Relaxed structures from a DFT study of an adlayer of CO on Ru/Si-terminated CsCl-type RuSi(110)

They can include metastable forms and reference structures, such as a clean host or a free molecule. Learned potentials proposed many of the starting structures, and made any amorphous part.

A slab (C10O10Ru32Si32), relaxed in rev-vdW-DF2 with the first 32 atoms held:
84
Lattice="10.1525 0 0 -3.3842 9.5719 0 0 0 22.5" pbc="T T F"
Ru 0.846 1.196 6
Si 3.384 1.196 6
Ru 5.922 1.196 6
Si 8.46 1.196 6
Si 0 3.59 6
Ru 2.538 3.59 6
Si 5.076 3.59 6
Ru 7.614 3.59 6
Ru -0.846 5.982 6
Si 1.692 5.982 6
Ru 4.23 5.982 6
Si 6.768 5.982 6
Si -1.692 8.375 6
Ru 0.846 8.375 6
Si 3.384 8.375 6
Ru 5.922 8.375 6
Si 0 0 8.072
Ru 2.538 0 8.072
Si 5.076 0 8.072
Ru 7.614 0 8.072
Ru -0.846 2.393 8.072
Si 1.692 2.393 8.072
Ru 4.23 2.393 8.072
Si 6.768 2.393 8.072
Si -1.692 4.786 8.072
Ru 0.846 4.786 8.072
Si 3.384 4.786 8.072
Ru 5.922 4.786 8.072
Ru -2.538 7.179 8.072
Si 0 7.179 8.072
Ru 2.538 7.179 8.072
Si 5.076 7.179 8.072
Si 3.373 1.194 10.138
Si 8.489 1.164 10.147
Si 0.001 3.578 10.138
Si 5.075 3.601 10.138
Si 1.703 5.985 10.138
Si 6.74 6.016 10.147
Si -1.732 8.391 10.147
Si 3.425 8.36 10.147
Ru 5.922 8.376 10.131
Ru 0.854 1.207 10.151
Ru 5.93 1.192 10.157
Ru 2.538 3.59 10.186
Ru 7.614 3.59 10.168
Ru -0.853 5.988 10.157
Ru 4.223 5.972 10.15
Ru 0.847 8.375 10.168
Si 5.077 0.029 12.137
Si 6.74 2.386 12.137
Si -1.665 4.796 12.137
Si 0.002 7.15 12.137
Si 1.658 2.344 12.163
Si 3.419 4.834 12.162
Ru 4.238 2.388 12.303
Ru 9.293 2.381 12.306
Ru 0.837 4.793 12.303
Ru 5.937 4.799 12.308
Ru 2.547 7.196 12.307
Ru 7.593 7.196 12.307
Ru -0.851 9.554 12.306
Ru 4.252 9.558 12.308
Si 5.081 7.186 12.6
Si 6.766 9.569 12.602
C 7.225 0.278 14.144
C -2.147 6.905 14.144
C 4.016 2.542 14.186
C 9.044 2.656 14.172
C 6.168 4.538 14.177
C 1.06 4.632 14.186
C 2.221 7.328 14.176
C -0.511 9.412 14.172
C 0.043 0.062 14.525
C 5.056 7.151 14.525
O 6.969 0.46 15.258
O 3.856 2.652 15.325
O 8.9 2.837 15.304
O 6.301 4.366 15.312
O 1.218 4.517 15.324
O -1.89 6.724 15.257
O 2.014 7.396 15.311
O -0.293 9.337 15.305
O 0.078 0.112 15.67
O 5.037 7.124 15.672

A slab (C10O10Ru32Si32), relaxed in rev-vdW-DF2 with the first 32 atoms held:
84
Lattice="10.1525 0 0 -3.3842 9.5719 0 0 0 22.5" pbc="T T F"
Ru 0.846 1.196 6
Si 3.384 1.196 6
Ru 5.922 1.196 6
Si 8.46 1.196 6
Si 0 3.59 6
Ru 2.538 3.59 6
Si 5.076 3.59 6
Ru 7.614 3.59 6
Ru -0.846 5.982 6
Si 1.692 5.982 6
Ru 4.23 5.982 6
Si 6.768 5.982 6
Si -1.692 8.375 6
Ru 0.846 8.375 6
Si 3.384 8.375 6
Ru 5.922 8.375 6
Si 0 0 8.072
Ru 2.538 0 8.072
Si 5.076 0 8.072
Ru 7.614 0 8.072
Ru -0.846 2.393 8.072
Si 1.692 2.393 8.072
Ru 4.23 2.393 8.072
Si 6.768 2.393 8.072
Si -1.692 4.786 8.072
Ru 0.846 4.786 8.072
Si 3.384 4.786 8.072
Ru 5.922 4.786 8.072
Ru -2.538 7.179 8.072
Si 0 7.179 8.072
Ru 2.538 7.179 8.072
Si 5.076 7.179 8.072
Si 3.396 1.199 10.138
Si 8.433 1.23 10.147
Si -0.041 3.604 10.147
Si 5.116 3.574 10.147
Ru 7.612 3.592 10.132
Si 1.681 5.979 10.137
Si 6.797 5.951 10.147
Si -1.691 8.364 10.139
Si 3.383 8.387 10.137
Ru 0.837 1.203 10.156
Ru 5.917 1.185 10.151
Ru 2.54 3.588 10.168
Ru -0.836 5.991 10.151
Ru 4.236 5.979 10.158
Ru 0.845 8.377 10.186
Ru 5.924 8.374 10.168
Si 0.028 0.011 12.139
Si 1.692 2.364 12.139
Si 3.382 4.814 12.137
Si 5.049 7.172 12.137
Si 5.113 0.047 12.162
Si -0.031 7.129 12.162
Ru 2.525 0.011 12.301
Ru 7.635 0.009 12.309
Ru 4.244 2.406 12.305
Ru 9.278 2.412 12.305
Ru 0.844 4.763 12.308
Ru 5.937 4.777 12.31
Ru 2.54 7.177 12.304
Ru 7.608 7.164 12.305
Si 6.772 2.4 12.6
Si 8.456 4.781 12.599
C -0.46 2.12 14.141
C 5.529 5.066 14.148
C 3.902 2.546 14.171
C 1.166 4.629 14.178
C 2.34 7.318 14.191
C 7.36 7.442 14.171
C 4.482 9.324 14.179
C -0.614 9.409 14.18
C 6.735 2.356 14.524
C -1.665 4.835 14.523
O -0.204 1.939 15.255
O 3.685 2.619 15.304
O 1.373 4.556 15.312
O 5.273 5.248 15.262
O 2.195 7.42 15.332
O 7.219 7.624 15.303
O 4.618 9.153 15.313
O -0.44 9.287 15.315
O 6.704 2.324 15.67
O -1.643 4.877 15.669

A slab (C10O10Ru32Si32), relaxed in rev-vdW-DF2 with the first 32 atoms held:
84
Lattice="10.1525 0 0 -3.3842 9.5719 0 0 0 22.5" pbc="T T F"
Ru 0.846 1.196 6
Si 3.384 1.196 6
Ru 5.922 1.196 6
Si 8.46 1.196 6
Si 0 3.59 6
Ru 2.538 3.59 6
Si 5.076 3.59 6
Ru 7.614 3.59 6
Ru -0.846 5.982 6
Si 1.692 5.982 6
Ru 4.23 5.982 6
Si 6.768 5.982 6
Si -1.692 8.375 6
Ru 0.846 8.375 6
Si 3.384 8.375 6
Ru 5.922 8.375 6
Si 0 0 8.072
Ru 2.538 0 8.072
Si 5.076 0 8.072
Ru 7.614 0 8.072
Ru -0.846 2.393 8.072
Si 1.692 2.393 8.072
Ru 4.23 2.393 8.072
Si 6.768 2.393 8.072
Si -1.692 4.786 8.072
Ru 0.846 4.786 8.072
Si 3.384 4.786 8.072
Ru 5.922 4.786 8.072
Ru -2.538 7.179 8.072
Si 0 7.179 8.072
Ru 2.538 7.179 8.072
Si 5.076 7.179 8.072
Si 3.374 1.216 10.131
Si 8.456 1.192 10.148
Si 0.018 3.584 10.129
Ru 2.526 3.568 10.128
Si 5.05 3.606 10.139
Ru 7.637 3.588 10.147
Ru -0.811 5.975 10.136
Si 1.719 5.962 10.144
Si 6.782 5.974 10.137
Si -1.697 8.374 10.139
Ru 0.833 8.407 10.139
Ru 0.821 1.171 10.161
Ru 5.928 1.211 10.168
Ru 4.232 5.974 10.2
Si 3.365 8.359 10.183
Ru 5.856 8.364 10.264
Si 5.01 0.042 12.148
Si 6.796 2.409 12.13
Si -1.633 4.755 12.145
Si 0.006 7.203 12.135
Si 1.719 2.425 12.165
Si -3.374 9.566 12.174
Ru 2.518 0.035 12.296
Ru -0.831 2.369 12.297
Ru 4.212 2.436 12.297
Ru 5.988 4.728 12.302
Ru 0.89 4.751 12.291
Si 5.172 7.022 12.257
Ru -2.422 7.116 12.273
Ru 2.423 7.229 12.291
Ru 7.498 0.082 12.531
Si 3.407 4.839 12.551
C 4.942 8.107 13.791
C 2.397 0.069 14.196
C -0.658 2.234 14.192
C 4.248 2.336 14.194
C 6.322 4.511 14.171
C 0.59 4.935 14.162
C -2.353 7.053 14.184
C 2.141 7.539 14.156
C 6.999 0.647 14.255
C 3.513 5.089 14.457
O 5.069 7.977 14.972
O 2.289 0.109 15.344
O 6.775 0.947 15.344
O -0.515 2.111 15.331
O 4.214 2.296 15.348
O 6.559 4.326 15.285
O 0.396 5.038 15.297
O -2.243 6.978 15.328
O 1.899 7.766 15.263
O 3.556 5.234 15.592

A slab (C10O10Ru32Si32), relaxed in rev-vdW-DF2 with the first 32 atoms held:
84
Lattice="10.1525 0 0 -3.3842 9.5719 0 0 0 22.5" pbc="T T F"
Ru 0.846 1.196 6
Si 3.384 1.196 6
Ru 5.922 1.196 6
Si 8.46 1.196 6
Si 0 3.59 6
Ru 2.538 3.59 6
Si 5.076 3.59 6
Ru 7.614 3.59 6
Ru -0.846 5.982 6
Si 1.692 5.982 6
Ru 4.23 5.982 6
Si 6.768 5.982 6
Si -1.692 8.375 6
Ru 0.846 8.375 6
Si 3.384 8.375 6
Ru 5.922 8.375 6
Si 0 0 8.072
Ru 2.538 0 8.072
Si 5.076 0 8.072
Ru 7.614 0 8.072
Ru -0.846 2.393 8.072
Si 1.692 2.393 8.072
Ru 4.23 2.393 8.072
Si 6.768 2.393 8.072
Si -1.692 4.786 8.072
Ru 0.846 4.786 8.072
Si 3.384 4.786 8.072
Ru 5.922 4.786 8.072
Ru -2.538 7.179 8.072
Si 0 7.179 8.072
Ru 2.538 7.179 8.072
Si 5.076 7.179 8.072
Ru 0.87 1.196 10.148
Si 3.403 1.192 10.129
Ru 5.911 1.175 10.127
Si 8.435 1.213 10.139
Si 0.013 3.583 10.137
Ru 2.574 3.582 10.135
Si 5.105 3.569 10.143
Si 1.688 5.98 10.139
Ru 4.219 6.014 10.14
Si -1.696 8.371 10.149
Si 3.375 8.395 10.132
Ru 7.617 3.582 10.198
Si 6.75 5.967 10.182
Ru 0.822 8.35 10.162
Ru 5.929 8.39 10.167
Ru -0.912 5.973 10.265
Si 0.028 0.017 12.131
Si 1.752 2.363 12.145
Si 3.392 4.808 12.134
Si 5.013 7.222 12.147
Si 5.104 0.031 12.166
Si 0.014 7.173 12.175
Ru 7.598 0.043 12.297
Ru -0.783 2.337 12.3
Ru 4.277 2.36 12.291
Si -1.602 4.631 12.26
Ru 0.964 4.723 12.273
Ru 5.814 4.836 12.289
Ru 2.521 7.212 12.297
Ru -0.831 9.549 12.298
Ru 7.5 7.263 12.529
Si 6.793 2.447 12.55
C -1.812 5.719 13.794
C -0.447 2.119 14.168
C 3.977 2.541 14.163
C 1.036 4.654 14.184
C 5.526 5.147 14.153
C 2.413 7.236 14.198
C -0.656 9.409 14.193
C 4.247 9.521 14.194
C 6.997 7.825 14.254
C 6.897 2.702 14.458
O -1.681 5.599 14.975
O -0.211 1.932 15.282
O 3.782 2.641 15.297
O 1.151 4.577 15.327
O 5.28 5.371 15.26
O 2.318 7.27 15.347
O 6.77 8.126 15.342
O -0.511 9.283 15.331
O 4.211 9.485 15.348
O 6.942 2.852 15.592

A slab (C12O12Ru32Si32), relaxed in rev-vdW-DF2 with the first 32 atoms held:
88
Lattice="10.1525 0 0 -3.3842 9.5719 0 0 0 22.5" pbc="T T F"
Ru 0.846 1.196 6
Si 3.384 1.196 6
Ru 5.922 1.196 6
Si 8.46 1.196 6
Si 0 3.59 6
Ru 2.538 3.59 6
Si 5.076 3.59 6
Ru 7.614 3.59 6
Ru -0.846 5.982 6
Si 1.692 5.982 6
Ru 4.23 5.982 6
Si 6.768 5.982 6
Si -1.692 8.375 6
Ru 0.846 8.375 6
Si 3.384 8.375 6
Ru 5.922 8.375 6
Si 0 0 8.072
Ru 2.538 0 8.072
Si 5.076 0 8.072
Ru 7.614 0 8.072
Ru -0.846 2.393 8.072
Si 1.692 2.393 8.072
Ru 4.23 2.393 8.072
Si 6.768 2.393 8.072
Si -1.692 4.786 8.072
Ru 0.846 4.786 8.072
Si 3.384 4.786 8.072
Ru 5.922 4.786 8.072
Ru -2.538 7.179 8.072
Si 0 7.179 8.072
Ru 2.538 7.179 8.072
Si 5.076 7.179 8.072
Si 3.363 1.216 10.135
Ru 5.926 1.202 10.129
Si 8.486 1.183 10.135
Si 0.026 3.576 10.135
Si 5.055 3.609 10.135
Ru 7.619 3.595 10.129
Ru -0.842 5.988 10.129
Si 1.718 5.969 10.135
Si 6.747 6.002 10.135
Si -1.713 8.395 10.135
Ru 0.85 8.381 10.129
Si 3.41 8.362 10.135
Ru 0.847 1.198 10.181
Ru 2.539 3.591 10.181
Ru 4.231 5.984 10.181
Ru 5.923 8.377 10.181
Si 5.081 0.007 12.095
Si 6.773 2.4 12.095
Si -1.687 4.793 12.095
Si 0.005 7.186 12.095
Ru 7.587 0.034 12.28
Ru 4.271 2.378 12.28
Ru 9.279 2.426 12.28
Ru 0.818 4.819 12.28
Ru 5.963 4.771 12.28
Ru -2.497 7.164 12.28
Ru 2.51 7.212 12.28
Ru -0.805 9.557 12.28
Si 0.005 0.007 12.427
Si 1.697 2.4 12.428
Si 3.389 4.793 12.428
Si 5.081 7.186 12.427
C 4.567 2.18 14.149
C 6.259 4.573 14.149
C -2.202 6.967 14.149
C -0.509 9.359 14.15
C 7.302 0.246 14.15
C 8.994 2.639 14.15
C 0.533 5.032 14.15
C 2.225 7.425 14.15
C 0.015 0.021 14.339
C 1.707 2.414 14.339
C 3.399 4.807 14.339
C 5.091 7.2 14.339
O 7.14 0.374 15.287
O 4.742 2.07 15.286
O 8.832 2.767 15.287
O 6.434 4.463 15.286
O 0.371 5.16 15.287
O -2.027 6.857 15.287
O 2.063 7.553 15.287
O -0.334 9.25 15.287
O 0.02 0.028 15.488
O 1.712 2.42 15.489
O 3.404 4.813 15.489
O 5.096 7.206 15.489

A slab (C12O12Ru32Si32), relaxed in rev-vdW-DF2 with the first 32 atoms held:
88
Lattice="10.1525 0 0 -3.3842 9.5719 0 0 0 22.5" pbc="T T F"
Ru 0.846 1.196 6
Si 3.384 1.196 6
Ru 5.922 1.196 6
Si 8.46 1.196 6
Si 0 3.59 6
Ru 2.538 3.59 6
Si 5.076 3.59 6
Ru 7.614 3.59 6
Ru -0.846 5.982 6
Si 1.692 5.982 6
Ru 4.23 5.982 6
Si 6.768 5.982 6
Si -1.692 8.375 6
Ru 0.846 8.375 6
Si 3.384 8.375 6
Ru 5.922 8.375 6
Si 0 0 8.072
Ru 2.538 0 8.072
Si 5.076 0 8.072
Ru 7.614 0 8.072
Ru -0.846 2.393 8.072
Si 1.692 2.393 8.072
Ru 4.23 2.393 8.072
Si 6.768 2.393 8.072
Si -1.692 4.786 8.072
Ru 0.846 4.786 8.072
Si 3.384 4.786 8.072
Ru 5.922 4.786 8.072
Ru -2.538 7.179 8.072
Si 0 7.179 8.072
Ru 2.538 7.179 8.072
Si 5.076 7.179 8.072
Si 3.403 1.193 10.104
Ru 5.949 1.197 10.111
Si 5.096 3.586 10.104
Ru 7.641 3.59 10.111
Ru -0.819 5.983 10.111
Si 6.788 5.979 10.104
Si -1.673 8.372 10.104
Ru 0.873 8.376 10.111
Ru 0.784 1.188 10.239
Si 8.445 1.182 10.2
Si -0.015 3.575 10.2
Ru 2.476 3.581 10.239
Si 1.677 5.968 10.2
Ru 4.168 5.974 10.239
Si 3.369 8.361 10.2
Ru 5.86 8.367 10.239
Si 5.076 0 12.117
Si 6.768 2.393 12.117
Si -1.692 4.786 12.116
Si 0 7.179 12.117
Si 1.849 2.261 12.197
Ru 4.338 2.363 12.225
Si 3.541 4.654 12.197
Ru 6.03 4.756 12.225
Si 5.234 7.047 12.196
Ru -2.431 7.149 12.225
Si -3.227 9.44 12.196
Ru -0.739 9.542 12.225
Ru 7.426 0.047 12.52
Ru 9.118 2.44 12.52
Ru 0.657 4.833 12.52
Ru 2.349 7.226 12.52
C 9.849 0.837 13.743
C 1.389 3.23 13.743
C 3.08 5.623 13.743
C 4.773 8.016 13.743
C 2.627 0.019 14.146
C 4.319 2.412 14.146
C 6.012 4.804 14.146
C -2.45 7.199 14.146
C 7.011 0.629 14.264
C 8.703 3.022 14.264
C 0.241 5.415 14.264
C 1.934 7.808 14.265
O -0.186 0.668 14.918
O 1.506 3.061 14.919
O 3.198 5.454 14.918
O 4.89 7.847 14.918
O 2.644 0.053 15.293
O 4.337 2.445 15.293
O 6.029 4.838 15.293
O -2.433 7.232 15.293
O 6.815 0.92 15.359
O 8.507 3.312 15.359
O 0.044 5.706 15.359
O 1.737 8.098 15.359

A slab (C12O12Ru32Si32), relaxed in rev-vdW-DF2 with the first 32 atoms held:
88
Lattice="10.1525 0 0 -3.3842 9.5719 0 0 0 22.5" pbc="T T F"
Ru 0.846 1.196 6
Si 3.384 1.196 6
Ru 5.922 1.196 6
Si 8.46 1.196 6
Si 0 3.59 6
Ru 2.538 3.59 6
Si 5.076 3.59 6
Ru 7.614 3.59 6
Ru -0.846 5.982 6
Si 1.692 5.982 6
Ru 4.23 5.982 6
Si 6.768 5.982 6
Si -1.692 8.375 6
Ru 0.846 8.375 6
Si 3.384 8.375 6
Ru 5.922 8.375 6
Si 0 0 8.072
Ru 2.538 0 8.072
Si 5.076 0 8.072
Ru 7.614 0 8.072
Ru -0.846 2.393 8.072
Si 1.692 2.393 8.072
Ru 4.23 2.393 8.072
Si 6.768 2.393 8.072
Si -1.692 4.786 8.072
Ru 0.846 4.786 8.072
Si 3.384 4.786 8.072
Ru 5.922 4.786 8.072
Ru -2.538 7.179 8.072
Si 0 7.179 8.072
Ru 2.538 7.179 8.072
Si 5.076 7.179 8.072
Ru 0.869 1.183 10.128
Si 3.422 1.159 10.126
Ru 5.926 1.207 10.131
Si 8.441 1.2 10.131
Si 0.021 3.581 10.113
Ru 2.56 3.585 10.12
Si 5.085 3.571 10.133
Si 1.68 6.01 10.126
Ru 4.213 6.014 10.114
Si -1.679 8.366 10.142
Ru 0.825 8.351 10.141
Si 3.34 8.415 10.13
Ru 7.617 3.586 10.237
Si 6.758 5.965 10.193
Ru 5.927 8.381 10.155
Ru -0.9 5.987 10.278
Si 1.73 2.384 12.095
Si 3.384 4.807 12.091
Si 5.03 7.21 12.108
Si -3.374 9.564 12.112
Si -1.507 4.599 12.184
Ru 7.601 0.043 12.272
Ru -0.72 2.314 12.295
Ru 4.222 2.351 12.258
Ru 0.978 4.764 12.269
Ru 5.751 4.837 12.285
Ru 2.549 7.228 12.271
Ru -0.842 9.548 12.27
Si 6.751 2.408 12.405
Si 0.038 7.199 12.414
Ru 7.473 7.246 12.501
Si 5.081 0.012 12.551
C 8.146 5.495 13.727
C 2.187 0.296 14.113
C 3.865 2.686 14.1
C 2.834 7.02 14.142
C -0.572 2.27 14.197
C 1.073 4.663 14.172
C 5.52 5.076 14.162
C 4.466 9.476 14.153
C 6.798 2.6 14.306
C -0.021 7.281 14.326
C 7.055 7.686 14.285
C 5.044 0.099 14.468
O 8.224 5.275 14.903
O 1.987 0.487 15.235
O 3.658 2.88 15.221
O -0.444 2.222 15.342
O 1.167 4.601 15.319
O 5.35 5.258 15.289
O 2.987 6.927 15.284
O 4.571 9.434 15.302
O 6.875 7.853 15.41
O 6.761 2.66 15.451
O -0.088 7.351 15.47
O 5.008 0.177 15.612

A slab (C12O12Ru32Si32), relaxed in rev-vdW-DF2 with the first 32 atoms held:
88
Lattice="10.1525 0 0 -3.3842 9.5719 0 0 0 22.5" pbc="T T F"
Ru 0.846 1.196 6
Si 3.384 1.196 6
Ru 5.922 1.196 6
Si 8.46 1.196 6
Si 0 3.59 6
Ru 2.538 3.59 6
Si 5.076 3.59 6
Ru 7.614 3.59 6
Ru -0.846 5.982 6
Si 1.692 5.982 6
Ru 4.23 5.982 6
Si 6.768 5.982 6
Si -1.692 8.375 6
Ru 0.846 8.375 6
Si 3.384 8.375 6
Ru 5.922 8.375 6
Si 0 0 8.072
Ru 2.538 0 8.072
Si 5.076 0 8.072
Ru 7.614 0 8.072
Ru -0.846 2.393 8.072
Si 1.692 2.393 8.072
Ru 4.23 2.393 8.072
Si 6.768 2.393 8.072
Si -1.692 4.786 8.072
Ru 0.846 4.786 8.072
Si 3.384 4.786 8.072
Ru 5.922 4.786 8.072
Ru -2.538 7.179 8.072
Si 0 7.179 8.072
Ru 2.538 7.179 8.072
Si 5.076 7.179 8.072
Si 3.36 1.212 10.135
Ru 5.922 1.195 10.13
Si 8.484 1.179 10.135
Si 0.023 3.572 10.135
Si 5.053 3.605 10.135
Ru 7.614 3.588 10.129
Ru -0.847 5.981 10.129
Si 1.715 5.965 10.135
Si 6.745 5.998 10.135
Si -1.717 8.392 10.135
Ru 0.845 8.375 10.129
Si 3.407 8.358 10.135
Ru 0.846 1.196 10.18
Ru 2.538 3.589 10.181
Ru 4.229 5.981 10.182
Ru 5.921 8.374 10.18
Si 5.076 -0.001 12.095
Si 6.768 2.392 12.095
Si -1.693 4.785 12.095
Si -0.001 7.179 12.095
Ru 7.581 0.022 12.279
Ru 4.265 2.366 12.28
Ru 9.272 2.416 12.28
Ru 0.81 4.81 12.28
Ru 5.957 4.759 12.28
Ru -2.505 7.154 12.279
Ru 2.502 7.203 12.28
Ru -0.814 9.547 12.279
Si 1.692 2.392 12.429
Si 3.384 4.785 12.424
Si 5.076 7.178 12.426
Si -3.384 9.571 12.431
C 7.29 0.229 14.149
C 8.982 2.622 14.15
C -2.214 6.948 14.149
C -0.522 9.341 14.149
C 4.554 2.163 14.15
C 6.247 4.555 14.15
C 0.521 5.016 14.15
C 2.213 7.408 14.15
C 1.691 2.391 14.341
C 3.382 4.783 14.335
C 5.074 7.175 14.337
C 6.766 9.57 14.344
O 7.122 0.349 15.286
O 4.722 2.044 15.287
O 8.814 2.743 15.287
O 6.415 4.436 15.287
O 0.353 5.136 15.287
O -2.045 6.83 15.286
O 2.045 7.527 15.287
O -0.353 9.223 15.286
O 1.691 2.39 15.49
O 3.381 4.782 15.485
O 5.074 7.173 15.487
O 6.765 9.569 15.493

A slab (C13O13Ru32Si32), relaxed in rev-vdW-DF2 with the first 32 atoms held:
90
Lattice="10.1525 0 0 -3.3842 9.5719 0 0 0 22.5" pbc="T T F"
Ru 0.846 1.196 6
Si 3.384 1.196 6
Ru 5.922 1.196 6
Si 8.46 1.196 6
Si 0 3.59 6
Ru 2.538 3.59 6
Si 5.076 3.59 6
Ru 7.614 3.59 6
Ru -0.846 5.982 6
Si 1.692 5.982 6
Ru 4.23 5.982 6
Si 6.768 5.982 6
Si -1.692 8.375 6
Ru 0.846 8.375 6
Si 3.384 8.375 6
Ru 5.922 8.375 6
Si 0 0 8.072
Ru 2.538 0 8.072
Si 5.076 0 8.072
Ru 7.614 0 8.072
Ru -0.846 2.393 8.072
Si 1.692 2.393 8.072
Ru 4.23 2.393 8.072
Si 6.768 2.393 8.072
Si -1.692 4.786 8.072
Ru 0.846 4.786 8.072
Si 3.384 4.786 8.072
Ru 5.922 4.786 8.072
Ru -2.538 7.179 8.072
Si 0 7.179 8.072
Ru 2.538 7.179 8.072
Si 5.076 7.179 8.072
Si 3.348 1.212 10.125
Ru 5.929 1.207 10.139
Si 8.471 1.188 10.13
Si 0.031 3.572 10.119
Ru 2.534 3.591 10.149
Si 5.056 3.587 10.119
Ru 7.637 3.582 10.118
Ru -0.829 5.975 10.107
Si 1.671 6.001 10.139
Si 6.795 5.979 10.111
Si -1.666 8.371 10.126
Ru 0.839 8.409 10.09
Ru 0.833 1.168 10.168
Ru 4.222 5.97 10.237
Si 3.362 8.354 10.182
Ru 5.863 8.378 10.271
Si 5.021 0.013 12.081
Si 6.779 2.393 12.074
Si -1.621 4.809 12.088
Si 5.22 6.989 12.183
Ru -2.453 7.143 12.248
Ru -0.847 2.412 12.256
Ru 4.223 2.409 12.26
Ru 6.046 4.697 12.274
Ru 0.864 4.774 12.277
Ru 2.339 7.261 12.298
Ru -0.82 9.552 12.284
Si 0.03 0.038 12.355
Ru 7.489 0.093 12.442
Si 1.694 2.361 12.443
Si 3.395 4.8 12.352
Si -0.043 7.111 12.6
C 4.724 7.982 13.684
C 4.463 2.326 14.146
C 9.056 2.761 14.111
C 6.363 4.503 14.141
C 7.367 7.136 14.121
C 10.089 0.171 14.248
C 7.068 0.636 14.202
C 1.015 4.742 14.164
C 3.715 5.092 14.204
C 2.269 7.495 14.181
C -0.53 9.465 14.156
C 1.714 2.273 14.358
C -0.272 6.875 14.519
O 4.774 7.834 14.872
O 8.967 2.974 15.243
O 6.906 0.868 15.317
O 4.569 2.321 15.296
O 6.577 4.369 15.266
O 1.143 4.741 15.316
O 3.855 5.196 15.339
O 7.187 7.072 15.258
O 2.186 7.713 15.315
O -0.333 9.455 15.298
O 9.982 0.26 15.39
O 1.738 2.208 15.502
O -0.461 6.712 15.632

A slab (C13O13Ru32Si32), relaxed in rev-vdW-DF2 with the first 32 atoms held:
90
Lattice="10.1525 0 0 -3.3842 9.5719 0 0 0 22.5" pbc="T T F"
Ru 0.846 1.196 6
Si 3.384 1.196 6
Ru 5.922 1.196 6
Si 8.46 1.196 6
Si 0 3.59 6
Ru 2.538 3.59 6
Si 5.076 3.59 6
Ru 7.614 3.59 6
Ru -0.846 5.982 6
Si 1.692 5.982 6
Ru 4.23 5.982 6
Si 6.768 5.982 6
Si -1.692 8.375 6
Ru 0.846 8.375 6
Si 3.384 8.375 6
Ru 5.922 8.375 6
Si 0 0 8.072
Ru 2.538 0 8.072
Si 5.076 0 8.072
Ru 7.614 0 8.072
Ru -0.846 2.393 8.072
Si 1.692 2.393 8.072
Ru 4.23 2.393 8.072
Si 6.768 2.393 8.072
Si -1.692 4.786 8.072
Ru 0.846 4.786 8.072
Si 3.384 4.786 8.072
Ru 5.922 4.786 8.072
Ru -2.538 7.179 8.072
Si 0 7.179 8.072
Ru 2.538 7.179 8.072
Si 5.076 7.179 8.072
Si 3.364 1.21 10.127
Ru 5.92 1.193 10.121
Si 8.478 1.193 10.13
Si -0.006 3.593 10.127
Si 5.068 3.604 10.13
Ru 7.613 3.588 10.116
Ru -0.847 5.98 10.119
Si 1.701 5.965 10.131
Si 6.774 5.977 10.127
Si -1.71 8.377 10.132
Ru 0.844 8.371 10.122
Si 3.405 8.36 10.127
Ru 0.845 1.198 10.187
Ru 2.539 3.59 10.184
Ru 4.233 5.981 10.185
Ru 5.923 8.377 10.184
Si 6.781 2.41 12.079
Si -0.019 7.15 12.088
Si 1.691 9.567 12.075
Ru 7.569 0.026 12.265
Ru 4.272 2.358 12.264
Ru 9.265 2.426 12.276
Ru 0.813 4.801 12.274
Ru 5.968 4.758 12.276
Ru -2.511 7.152 12.274
Ru 2.495 7.205 12.264
Ru -0.803 9.537 12.264
Si 0 0.005 12.36
Si 1.701 2.378 12.386
Si 3.392 4.787 12.362
Si 5.062 7.181 12.389
Si -1.682 4.798 12.505
C 7.237 0.21 14.13
C 4.563 2.103 14.128
C 2.184 7.42 14.13
C -0.491 9.316 14.129
C 9.064 2.401 14.16
C 6.016 4.557 14.159
C 0.861 4.91 14.165
C -2.416 7.233 14.164
C 10.11 0.03 14.26
C 1.744 2.307 14.29
C 3.431 4.75 14.262
C 4.987 7.194 14.294
C -1.636 4.862 14.438
O 7.037 0.301 15.263
O 4.72 1.944 15.26
O 8.917 2.358 15.308
O 6.025 4.402 15.307
O 0.904 4.997 15.319
O -2.342 7.304 15.318
O 2.01 7.546 15.265
O -0.307 9.192 15.263
O 10.077 0.047 15.409
O 1.788 2.254 15.438
O 3.461 4.721 15.411
O 4.927 7.215 15.442
O -1.606 4.902 15.578
